Relaxed structures from a DFT study of ZrCp(NMe2)3 adsorbed on fluorinated α-Al2O3(0001), with 15.3 bridging F per nm²

They can include metastable forms and reference structures, such as a clean host or a free molecule. Learned potentials proposed many of the starting structures, and made any amorphous part.

The free adsorbate (C11H23N3Zr), relaxed in r2SCAN+rVV10:
38
C11H23N3Zr
Zr -0.191 0.143 0.107
C -1.015 2.541 0.629
C -0.932 1.875 1.878
C -1.897 0.846 1.891
C -2.564 0.861 0.644
C -2.024 1.916 -0.132
H -0.402 3.37 0.309
H -0.249 2.109 2.681
H -2.077 0.153 2.699
H -3.355 0.193 0.335
H -2.323 2.179 -1.135
C 2.661 0.121 -0.49
N 1.71 0.921 0.268
C 2.363 2.073 0.841
H 3.113 0.696 -1.313
H 3.479 -0.241 0.15
H 2.175 -0.755 -0.932
H 2.811 2.713 0.065
H 3.178 1.775 1.517
H 1.661 2.677 1.413
C -0.77 -1.609 -2.481
N -0.4 -0.341 -1.897
C -0.304 0.698 -2.897
H -1.75 -1.565 -2.983
H -0.039 -1.93 -3.24
H -0.815 -2.386 -1.716
H 0.436 0.444 -3.672
H -1.262 0.876 -3.412
H 0.012 1.645 -2.448
C 1.021 -2.274 1.742
N -0.092 -1.704 1.015
C -1.284 -2.51 1.158
H 1.269 -3.28 1.372
H 0.798 -2.371 2.816
H 1.908 -1.647 1.639
H -1.135 -3.524 0.757
H -1.587 -2.618 2.211
H -2.125 -2.07 0.613

A slab (Al42C11F42H23N3O42Zr), relaxed in r2SCAN+rVV10 with the first 28 atoms held:
164
Lattice="12.5758 0 0 -6.2879 10.891 0 0 0 30" pbc="T T F"
F 10.91 0.639 5
F 1.387 1.123 5.001
F 3.873 1.349 5.001
F 6.419 2.195 5.001
F 9.472 2.679 5
F -0.618 2.905 5
F 1.928 3.751 5
F 4.981 4.235 5
F 7.466 4.461 5
F -2.563 5.307 5
F 0.489 5.791 5
F 2.975 6.017 5
F 5.521 6.863 5
F -4.002 7.347 5
F -1.516 7.573 5
F 1.03 8.419 5.001
F 4.082 8.903 5
F 6.568 9.129 5
F -3.462 9.975 5
F -0.409 10.459 5
F 2.077 10.684 5
Al 5.391 1.038 5.824
Al 0.899 2.593 5.824
Al 8.984 4.149 5.824
Al 4.492 5.705 5.824
Al 0.001 7.261 5.824
Al -4.49 8.817 5.824
Al 3.594 10.373 5.824
Al 2.696 0.519 6.153
Al 10.78 2.075 6.152
Al 6.289 3.631 6.153
Al 1.797 5.186 6.152
Al -2.694 6.742 6.152
Al 5.391 8.298 6.152
Al 0.899 9.854 6.152
O 4.28 0.076 7.066
O 6.778 0.556 7.066
O 9.605 0.924 7.066
O -0.212 1.632 7.065
O 2.287 2.112 7.066
O 5.113 2.48 7.066
O 7.873 3.188 7.066
O 10.371 3.668 7.066
O 0.622 4.035 7.066
O 3.382 4.744 7.066
O 5.88 5.224 7.066
O 8.707 5.592 7.066
O -1.11 6.3 7.066
O 1.388 6.779 7.065
O 4.215 7.147 7.065
O 6.975 7.855 7.066
O -3.103 8.335 7.066
O -0.277 8.703 7.066
O 2.483 9.412 7.066
O 4.982 9.891 7.066
O -4.767 10.259 7.066
Al 0.001 0.001 7.88
Al 8.085 1.556 7.88
Al 3.594 3.112 7.883
Al -0.897 4.668 7.882
Al 7.187 6.223 7.881
Al 2.696 7.779 7.88
Al -1.796 9.335 7.881
Al 5.39 1.038 8.425
Al 0.899 2.594 8.426
Al 8.984 4.15 8.426
Al 4.492 5.705 8.425
Al 0.001 7.26 8.426
Al -4.49 8.816 8.425
Al 3.594 10.373 8.425
O 8.361 0.115 9.239
O 11.188 0.482 9.242
O 1.111 0.96 9.239
O 3.871 1.67 9.241
O 6.697 2.039 9.241
O 9.197 2.518 9.243
O -0.621 3.224 9.242
O 2.206 3.595 9.242
O 4.705 4.073 9.242
O 7.464 4.78 9.242
O -2.285 5.15 9.243
O 0.213 5.627 9.241
O 2.972 6.337 9.24
O 5.799 6.706 9.241
O 8.299 7.185 9.243
O -1.519 7.892 9.243
O 1.307 8.264 9.239
O 3.808 8.74 9.24
O 6.566 9.447 9.242
O -3.184 9.817 9.241
O -0.684 10.297 9.241
Al 2.696 0.519 10.156
Al 10.78 2.075 10.163
Al 6.288 3.63 10.158
Al 1.797 5.186 10.164
Al -2.694 6.742 10.165
Al 5.391 8.298 10.158
Al 0.899 9.857 10.159
Al 8.085 1.557 10.476
Al 3.592 3.116 10.481
Al -0.896 4.667 10.479
Al 7.188 6.223 10.478
Al 2.692 7.78 10.474
Al -1.795 9.335 10.476
Al -6.287 10.889 10.476
F 7.055 0.403 11.309
F 9.599 1.243 11.311
F -0.486 1.466 11.31
F 2.555 1.958 11.296
F 5.108 2.795 11.312
F 7.595 3.025 11.312
F -1.925 3.512 11.313
F 0.618 4.352 11.312
F 3.112 4.589 11.309
F 6.153 5.067 11.306
F 8.702 5.91 11.311
F -1.382 6.136 11.312
F 1.657 6.625 11.298
F 4.208 7.465 11.308
F 6.696 7.689 11.313
F -2.824 8.181 11.312
F -0.279 9.023 11.31
F 2.216 9.258 11.3
F 5.26 9.734 11.31
F -4.772 10.579 11.31
F -2.281 10.806 11.307
H 1.071 2.167 13.309
H 4.972 6.352 13.347
H 1.453 7.938 13.402
H 3.254 1.149 13.522
H 5.574 3.762 13.645
H 3.154 7.737 13.854
H -0.177 6.266 14.041
C 2.13 7.658 14.22
C 1.217 2.615 14.301
H 0.631 3.539 14.32
C 5.096 5.836 14.287
C 5.414 4.47 14.444
C 3.384 1.651 14.49
H 4.449 1.841 14.63
N 2.62 2.875 14.57
N 1.839 6.328 14.708
H 0.78 1.928 15.044
C 0.412 6.218 14.97
H 1.993 8.419 15.007
H 3.069 0.928 15.261
Zr 3.022 4.744 15.368
H 0.172 5.282 15.481
C 4.945 6.401 15.577
H 0.062 7.035 15.62
C 5.452 4.185 15.828
H 4.69 7.427 15.796
H 5.654 3.224 16.278
C 5.167 5.381 16.531
H 2.221 2.339 17.232
N 2.15 4.432 17.218
H 5.117 5.491 17.604
H 1.991 6.496 17.567
C 2.052 3.171 17.917
C 1.914 5.548 18.107
H 1.057 3.041 18.37
H 0.908 5.5 18.552
H 2.785 3.092 18.737
H 2.633 5.576 18.943

A slab (Al42C11F42H23N3O42Zr), relaxed in r2SCAN+rVV10 with the first 28 atoms held:
164
Lattice="12.5758 0 0 -6.2879 10.891 0 0 0 30" pbc="T T F"
F 10.91 0.639 5
F 1.387 1.123 5.001
F 3.873 1.349 5.001
F 6.419 2.195 5.001
F 9.472 2.679 5
F -0.618 2.905 5
F 1.928 3.751 5
F 4.981 4.235 5
F 7.466 4.461 5
F -2.563 5.307 5
F 0.489 5.791 5
F 2.975 6.017 5
F 5.521 6.863 5
F -4.002 7.347 5
F -1.516 7.573 5
F 1.03 8.419 5.001
F 4.082 8.903 5
F 6.568 9.129 5
F -3.462 9.975 5
F -0.409 10.459 5
F 2.077 10.684 5
Al 5.391 1.038 5.824
Al 0.899 2.593 5.824
Al 8.984 4.149 5.824
Al 4.492 5.705 5.824
Al 0.001 7.261 5.824
Al -4.49 8.817 5.824
Al 3.594 10.373 5.824
Al 2.696 0.519 6.153
Al 10.78 2.075 6.152
Al 6.288 3.631 6.152
Al 1.798 5.186 6.152
Al -2.694 6.742 6.152
Al 5.39 8.298 6.152
Al 0.899 9.854 6.152
O 4.28 0.076 7.066
O 6.778 0.556 7.066
O 9.605 0.924 7.066
O -0.212 1.632 7.066
O 2.287 2.112 7.067
O 5.113 2.48 7.066
O 7.873 3.188 7.066
O 10.372 3.668 7.065
O 0.622 4.036 7.066
O 3.381 4.744 7.066
O 5.88 5.224 7.065
O 8.707 5.592 7.065
O -1.11 6.3 7.066
O 1.388 6.78 7.066
O 4.215 7.148 7.065
O 6.975 7.856 7.065
O -3.103 8.335 7.065
O -0.276 8.704 7.066
O 2.484 9.412 7.066
O 4.982 9.891 7.065
O -4.768 10.259 7.066
Al 0.001 0 7.88
Al 8.085 1.556 7.881
Al 3.594 3.112 7.885
Al -0.897 4.668 7.88
Al 7.187 6.224 7.879
Al 2.696 7.779 7.88
Al -1.796 9.335 7.88
Al 5.39 1.037 8.426
Al 0.9 2.594 8.426
Al 8.984 4.149 8.424
Al 4.492 5.705 8.425
Al 0.002 7.261 8.426
Al -4.491 8.817 8.425
Al 3.593 10.372 8.426
O 8.363 0.113 9.244
O 11.188 0.482 9.241
O 1.112 0.96 9.24
O 3.87 1.669 9.242
O 6.7 2.038 9.239
O 9.198 2.518 9.242
O -0.621 3.225 9.241
O 2.205 3.594 9.245
O 4.704 4.073 9.241
O 7.464 4.781 9.239
O -2.286 5.15 9.241
O 0.215 5.629 9.242
O 2.972 6.337 9.24
O 5.799 6.706 9.241
O 8.299 7.185 9.241
O -1.519 7.892 9.242
O 1.308 8.263 9.242
O 3.808 8.741 9.242
O 6.565 9.447 9.242
O -3.184 9.817 9.241
O -0.684 10.297 9.243
Al 2.696 0.518 10.158
Al 10.78 2.075 10.16
Al 6.289 3.631 10.155
Al 1.8 5.186 10.166
Al -2.696 6.742 10.161
Al 5.391 8.298 10.164
Al 0.899 9.854 10.165
Al 8.086 1.557 10.478
Al 3.591 3.113 10.487
Al -0.895 4.671 10.473
Al 7.186 6.224 10.475
Al 2.697 7.781 10.475
Al -1.796 9.334 10.476
Al 6.288 10.889 10.474
F 7.056 0.403 11.312
F 9.602 1.246 11.311
F -0.481 1.47 11.304
F 2.56 1.952 11.31
F 5.114 2.791 11.296
F 7.599 3.027 11.309
F -1.92 3.514 11.315
F 0.617 4.353 11.311
F 3.111 4.586 11.312
F 6.156 5.068 11.306
F 8.7 5.909 11.31
F -1.387 6.137 11.307
F 1.667 6.626 11.305
F 4.211 7.465 11.311
F 6.702 7.691 11.311
F -2.826 8.18 11.31
F -0.282 9.022 11.313
F 2.209 9.248 11.312
F 5.26 9.736 11.311
F -4.772 10.575 11.309
F -2.285 10.801 11.311
H 0.272 6.551 13.314
H 5.045 1.47 13.374
H -0.399 2.901 13.407
H 1.467 0.99 13.496
H 5.564 3.79 13.532
H 2.628 7.037 13.905
H -0.511 5.11 13.976
C 0.17 5.928 14.212
H 3.675 0.789 14.26
C 1.01 1.467 14.349
C 4.468 1.535 14.306
C 0.032 2.483 14.303
N 3.929 2.862 14.512
C 5 3.845 14.471
H 4.611 4.864 14.55
N 1.452 5.435 14.667
C 2.358 6.555 14.858
H -0.313 6.557 14.978
H 5.154 1.248 15.121
Zr 2.14 3.574 15.305
H 5.718 3.701 15.294
H 3.279 6.244 15.355
H 1.9 7.33 15.494
C -0.271 2.861 15.633
C 1.314 1.214 15.708
H -0.972 3.627 15.933
H 2.038 0.503 16.078
C 0.518 2.072 16.503
H 4.432 2.728 17.219
N 2.871 4.126 17.16
H 1.369 5.556 17.478
H 0.522 2.125 17.581
C 3.87 3.379 17.892
C 2.125 5.001 18.039
H 4.585 4.05 18.391
H 2.785 5.733 18.528
H 3.422 2.749 18.68
H 1.613 4.446 18.842

A slab (Al42C11F42H23N3O42Zr), relaxed in r2SCAN+rVV10 with the first 28 atoms held:
164
Lattice="12.5758 0 0 -6.2879 10.891 0 0 0 30" pbc="T T F"
F 10.91 0.639 5
F 1.387 1.123 5.001
F 3.873 1.349 5.001
F 6.419 2.195 5.001
F 9.472 2.679 5
F -0.618 2.905 5
F 1.928 3.751 5
F 4.981 4.235 5
F 7.466 4.461 5
F -2.563 5.307 5
F 0.489 5.791 5
F 2.975 6.017 5
F 5.521 6.863 5
F -4.002 7.347 5
F -1.516 7.573 5
F 1.03 8.419 5.001
F 4.082 8.903 5
F 6.568 9.129 5
F -3.462 9.975 5
F -0.409 10.459 5
F 2.077 10.684 5
Al 5.391 1.038 5.824
Al 0.899 2.593 5.824
Al 8.984 4.149 5.824
Al 4.492 5.705 5.824
Al 0.001 7.261 5.824
Al -4.49 8.817 5.824
Al 3.594 10.373 5.824
Al 2.696 0.519 6.153
Al 10.78 2.075 6.153
Al 6.289 3.631 6.153
Al 1.797 5.186 6.152
Al -2.694 6.742 6.152
Al 5.39 8.298 6.152
Al 0.899 9.854 6.153
O 4.28 0.076 7.066
O 6.778 0.556 7.066
O 9.605 0.924 7.066
O -0.212 1.632 7.066
O 2.287 2.112 7.066
O 5.113 2.48 7.066
O 7.873 3.188 7.066
O 10.371 3.668 7.066
O 0.622 4.036 7.066
O 3.381 4.744 7.066
O 5.88 5.224 7.066
O 8.707 5.592 7.066
O -1.11 6.3 7.066
O 1.388 6.779 7.066
O 4.215 7.147 7.066
O 6.975 7.855 7.066
O -3.103 8.335 7.066
O -0.277 8.703 7.066
O 2.483 9.412 7.066
O 4.981 9.891 7.066
O -4.768 10.259 7.066
Al 0 0 7.881
Al 8.085 1.556 7.882
Al 3.594 3.112 7.883
Al -0.897 4.668 7.882
Al 7.187 6.223 7.88
Al 2.695 7.78 7.881
Al -1.796 9.335 7.88
Al 5.39 1.037 8.425
Al 0.899 2.594 8.426
Al 8.984 4.148 8.425
Al 4.491 5.706 8.426
Al 0.001 7.26 8.426
Al -4.491 8.816 8.426
Al 3.593 10.373 8.426
O 8.361 0.113 9.243
O 11.188 0.482 9.242
O 1.112 0.961 9.24
O 3.871 1.669 9.242
O 6.698 2.038 9.241
O 9.197 2.517 9.243
O -0.621 3.224 9.243
O 2.205 3.594 9.243
O 4.705 4.073 9.242
O 7.464 4.781 9.24
O -2.286 5.149 9.243
O 0.213 5.628 9.242
O 2.971 6.337 9.242
O 5.798 6.705 9.243
O 8.298 7.184 9.243
O -1.52 7.891 9.242
O 1.306 8.263 9.241
O 3.807 8.741 9.242
O 6.564 9.446 9.241
O -3.183 9.817 9.24
O -0.685 10.296 9.242
Al 2.695 0.519 10.157
Al 10.78 2.074 10.164
Al 6.289 3.629 10.155
Al 1.797 5.186 10.164
Al -2.695 6.741 10.164
Al 5.389 8.298 10.163
Al 0.898 9.855 10.165
Al 8.086 1.555 10.479
Al 3.593 3.115 10.481
Al -0.897 4.667 10.478
Al 7.186 6.223 10.476
Al 2.693 7.781 10.475
Al -1.796 9.332 10.474
Al -6.287 10.889 10.476
F 7.052 0.403 11.31
F 9.601 1.242 11.312
F -0.483 1.468 11.31
F 2.567 1.954 11.309
F 5.112 2.795 11.306
F 7.601 3.028 11.307
F -1.926 3.512 11.312
F 0.618 4.354 11.313
F 3.11 4.586 11.31
F 6.159 5.063 11.308
F 8.7 5.909 11.312
F -1.385 6.135 11.312
F 1.659 6.628 11.305
F 4.207 7.465 11.31
F 6.698 7.689 11.313
F -2.826 8.18 11.311
F -0.283 9.022 11.312
F 2.208 9.249 11.311
F 5.26 9.735 11.311
F -4.769 10.567 11.3
F -2.282 10.801 11.31
H 4.876 1.023 13.274
H 5.205 6.196 13.436
H 1.097 1.184 13.452
H 2.793 6.076 13.546
H 6.448 3.159 13.605
H 2.7 0.539 13.818
C 5.264 1.38 14.215
C 1.805 0.97 14.265
C 6.102 2.502 14.388
C 5.252 5.822 14.469
H 6.192 5.283 14.594
C 2.881 5.71 14.579
H 0.216 3.08 14.703
N 4.121 4.981 14.78
H 2.01 5.077 14.77
H 1.335 0.202 14.901
N 2.108 2.167 15.016
H 5.283 6.707 15.124
H 2.812 6.583 15.246
C 5.023 0.812 15.49
C 0.869 2.739 15.522
Zr 3.887 3.094 15.585
H -1.877 10.837 15.694
C 6.377 2.635 15.769
H 0.297 1.996 16.1
H 6.977 3.407 16.229
H 1.064 3.587 16.181
C 5.713 1.587 16.451
H 5.723 1.418 17.518
N 3.405 3.656 17.514
H 4.054 5.644 17.491
H 2.693 1.715 17.895
C 3.707 4.89 18.2
C 2.921 2.644 18.428
H 2.818 5.288 18.715
H 1.997 2.967 18.933
H 4.486 4.759 18.968
H 3.655 2.408 19.217

A slab (Al42C11F42H23N3O42Zr), relaxed in r2SCAN+rVV10 with the first 28 atoms held:
164
Lattice="12.5758 0 0 -6.2879 10.891 0 0 0 30" pbc="T T F"
F 10.91 0.639 5
F 1.387 1.123 5.001
F 3.873 1.349 5.001
F 6.419 2.195 5.001
F 9.472 2.679 5
F -0.618 2.905 5
F 1.928 3.751 5
F 4.981 4.235 5
F 7.466 4.461 5
F -2.563 5.307 5
F 0.489 5.791 5
F 2.975 6.017 5
F 5.521 6.863 5
F -4.002 7.347 5
F -1.516 7.573 5
F 1.03 8.419 5.001
F 4.082 8.903 5
F 6.568 9.129 5
F -3.462 9.975 5
F -0.409 10.459 5
F 2.077 10.684 5
Al 5.391 1.038 5.824
Al 0.899 2.593 5.824
Al 8.984 4.149 5.824
Al 4.492 5.705 5.824
Al 0.001 7.261 5.824
Al -4.49 8.817 5.824
Al 3.594 10.373 5.824
Al 2.696 0.519 6.153
Al 10.78 2.075 6.152
Al 6.289 3.631 6.152
Al 1.797 5.187 6.153
Al -2.694 6.742 6.152
Al 5.391 8.299 6.152
Al 0.899 9.854 6.153
O 4.28 0.076 7.066
O 6.779 0.556 7.066
O 9.605 0.924 7.066
O -0.212 1.632 7.066
O 2.287 2.112 7.066
O 5.114 2.48 7.066
O 7.873 3.188 7.066
O 10.372 3.668 7.066
O 0.622 4.036 7.066
O 3.382 4.745 7.066
O 5.88 5.224 7.065
O 8.707 5.592 7.065
O -1.11 6.3 7.066
O 1.389 6.78 7.066
O 4.215 7.148 7.066
O 6.975 7.856 7.066
O -3.103 8.336 7.066
O -0.276 8.704 7.066
O 2.483 9.412 7.066
O 4.982 9.892 7.066
O -4.767 10.259 7.066
Al 0.001 0.001 7.881
Al 8.085 1.556 7.881
Al 3.594 3.112 7.881
Al -0.897 4.668 7.882
Al 7.187 6.224 7.88
Al 2.696 7.78 7.882
Al -1.795 9.335 7.881
Al 5.391 1.038 8.425
Al 0.9 2.595 8.425
Al 8.985 4.15 8.425
Al 4.492 5.706 8.426
Al 0.001 7.261 8.426
Al -4.49 8.818 8.425
Al 3.594 10.373 8.426
O 8.362 0.113 9.243
O 11.189 0.483 9.244
O 1.112 0.962 9.241
O 3.871 1.67 9.241
O 6.698 2.038 9.241
O 9.197 2.518 9.242
O -0.621 3.225 9.241
O 2.208 3.596 9.24
O 4.707 4.074 9.241
O 7.465 4.781 9.24
O -2.285 5.15 9.241
O 0.216 5.629 9.242
O 2.972 6.338 9.243
O 5.799 6.707 9.241
O 8.299 7.186 9.241
O -1.519 7.894 9.24
O 1.307 8.263 9.243
O 3.807 8.742 9.242
O 6.565 9.449 9.242
O -3.184 9.819 9.242
O -0.684 10.297 9.243
Al 2.696 0.52 10.159
Al 10.78 2.076 10.161
Al 6.29 3.63 10.158
Al 1.8 5.187 10.165
Al -2.694 6.744 10.16
Al 5.391 8.299 10.163
Al 0.899 9.855 10.165
Al 0.002 0 10.477
Al 8.086 1.556 10.477
Al 3.595 3.117 10.477
Al -0.895 4.669 10.478
Al 7.189 6.226 10.475
Al 2.694 7.78 10.478
Al -1.796 9.337 10.478
F 7.057 0.403 11.313
F 9.601 1.245 11.312
F -0.483 1.471 11.312
F 2.562 1.96 11.302
F 5.11 2.794 11.307
F 7.599 3.025 11.31
F -1.925 3.514 11.311
F 0.623 4.345 11.303
F 3.112 4.584 11.309
F 6.159 5.068 11.304
F 8.704 5.91 11.309
F -1.379 6.144 11.302
F 1.666 6.625 11.314
F 4.21 7.47 11.309
F 6.7 7.691 11.312
F -2.826 8.182 11.309
F -0.282 9.024 11.313
F 2.208 9.248 11.313
F 5.261 9.738 11.311
F -4.77 10.581 11.309
F -2.28 10.809 11.31
H 4.683 5.835 13.217
H 1.043 1.88 13.32
H -0.646 5.266 13.484
H 3.665 1.419 13.644
H 5.928 3.788 13.588
H -0.447 3.551 13.885
C 4.308 5.776 14.246
C 1.543 1.704 14.26
C -0.436 4.559 14.299
H 3.321 6.248 14.257
C 2.925 1.462 14.429
H 0.798 6.938 14.489
C 5.533 3.766 14.613
N 4.238 4.401 14.706
H 5.484 2.725 14.933
N 0.828 4.862 14.93
H 4.978 6.382 14.877
H -1.275 4.65 15.008
H 6.274 4.275 15.25
C 0.836 6.254 15.352
C 0.936 1.696 15.54
Zr 2.469 3.746 15.546
H -0.111 1.863 15.747
C 3.175 1.319 15.813
H 1.732 6.488 15.931
H -0.034 6.485 15.988
H 4.135 1.135 16.274
C 1.944 1.459 16.501
H 4.794 4.872 17.416
N 2.74 4.483 17.458
H 1.806 1.404 17.57
H 0.696 4.195 17.851
C 3.969 4.833 18.13
C 1.622 4.452 18.375
H 3.894 5.818 18.615
H 4.233 4.11 18.919
H 1.465 5.432 18.852
H 1.764 3.719 19.186

The free adsorbate (C11H23N3Zr), relaxed in r2SCAN+rVV10:
38
C11H23N3Zr
Zr 0.296 0.058 -0.074
C 2.68 -0.234 -1.049
C 2.748 -0.453 0.346
C 2.46 0.773 0.995
C 2.207 1.744 -0.001
C 2.346 1.119 -1.264
H 2.837 -0.974 -1.819
H 2.967 -1.39 0.836
H 2.428 0.932 2.063
H 1.942 2.777 0.17
H 2.215 1.588 -2.227
C -1.494 -1.943 -1.363
N -0.112 -1.764 -0.954
C 0.665 -2.938 -1.271
H -1.58 -2.116 -2.446
H -1.955 -2.802 -0.853
H -2.095 -1.061 -1.126
H 0.69 -3.133 -2.355
H 0.239 -3.835 -0.798
H 1.691 -2.837 -0.921
C -2.338 1.541 -0.416
N -0.937 1.57 -0.807
C -0.696 2.724 -1.643
H -2.631 2.48 0.078
H -3.001 1.416 -1.287
H -2.536 0.726 0.283
H -1.297 2.689 -2.564
H -0.966 3.658 -1.125
H 0.351 2.793 -1.934
C -0.85 -1.53 2.433
N -0.554 -0.277 1.777
C -0.696 0.844 2.681
H -1.876 -1.539 2.833
H -0.176 -1.721 3.284
H -0.751 -2.358 1.73
H -1.722 0.918 3.072
H -0.023 0.768 3.55
H -0.476 1.787 2.169
